Relaxed structures: GaN/In0.1875Al0.1875Ga0.625N on GaN(0001)

Each layer is strained to the substrate's lattice, and an alloy is one quasirandom cell.

A superlattice of the two layers (Al4Ga40In4N48), relaxed in r2SCAN:
96
Lattice="6.364 0 0 -3.182 5.5114 0 0 0 31.4171" pbc="T T T"
N 0.015 1.831 0.648
N -1.591 4.589 0.621
N 1.59 4.569 0.642
N 3.166 1.83 0.655
Ga 1.59 0.905 1.301
Ga 4.774 0.907 1.262
Ga -0.003 3.667 1.285
Ga 3.184 3.668 1.286
N 1.589 0.909 3.246
N 4.772 0.912 3.222
N -0.005 3.669 3.237
N 3.183 3.67 3.237
Ga -0.005 1.831 3.876
Ga 3.184 1.831 3.875
Ga -1.593 4.585 3.887
Ga 1.589 4.589 3.874
N -0.005 1.834 5.829
N 3.18 1.834 5.829
N -1.594 4.59 5.836
N 1.588 4.591 5.827
Ga 1.588 0.918 6.472
Ga 4.769 0.916 6.473
Ga -0.002 3.671 6.473
Ga 3.177 3.671 6.473
N 1.587 0.921 8.425
N 4.769 0.919 8.426
N -0.002 3.674 8.426
N 3.176 3.674 8.426
Ga -0.005 1.838 9.07
Ga 3.179 1.838 9.071
Ga -1.595 4.594 9.061
Ga 1.587 4.595 9.073
N -0.007 1.84 11.022
N 3.178 1.84 11.024
N -1.596 4.596 11.009
N 1.586 4.598 11.028
Ga 1.585 0.918 11.657
Ga 4.768 0.924 11.676
Ga -0.011 3.679 11.66
Ga 3.183 3.68 11.66
N 1.584 0.914 13.601
N 4.769 0.925 13.641
N -0.015 3.682 13.61
N 3.187 3.684 13.61
Ga 3.159 1.85 14.25
Ga 1.585 4.58 14.242
Ga 0.013 1.851 14.258
Ga -1.595 4.601 14.283
N 0.122 1.874 16.201
N 3.051 1.873 16.185
N 1.586 4.486 16.172
N -1.592 4.637 16.258
Al 1.592 0.936 16.861
In 4.764 0.925 16.906
Ga 0.007 3.673 16.886
Ga 3.17 3.669 16.868
N 1.601 0.93 18.769
N 3.177 3.669 18.83
N 0.008 3.679 18.87
N 4.762 0.923 19.018
Ga 0.029 1.827 19.509
Ga 3.154 1.85 19.545
Ga -1.606 4.615 19.463
Ga 1.612 4.583 19.55
N 0.029 1.734 21.435
N -1.718 4.638 21.404
N 3.167 1.882 21.514
N 1.719 4.614 21.501
Ga 4.786 0.935 22.108
Al 3.211 3.684 22.123
Ga 1.59 0.901 22.155
In -0.028 3.678 22.169
N 3.338 3.658 24.02
N 1.599 0.867 24.138
N 4.787 1.038 24.069
N -0.123 3.652 24.272
Ga 3.183 1.863 24.745
Ga 0.02 1.833 24.812
Al -1.603 4.593 24.827
In 1.639 4.597 24.821
N 3.05 1.879 26.713
N 0.12 1.859 26.76
N -1.611 4.635 26.763
N 1.594 4.494 26.916
Al 1.591 0.924 27.416
In 4.756 0.962 27.519
Ga -0.022 3.661 27.454
Ga 3.192 3.658 27.483
N 1.597 0.91 29.349
N -0.012 3.655 29.429
N 3.193 3.652 29.444
N 4.772 0.911 29.623
Ga 0.029 1.83 30.116
Ga 3.156 1.828 30.129
Ga -1.589 4.594 30.075
Ga 1.588 4.555 30.106
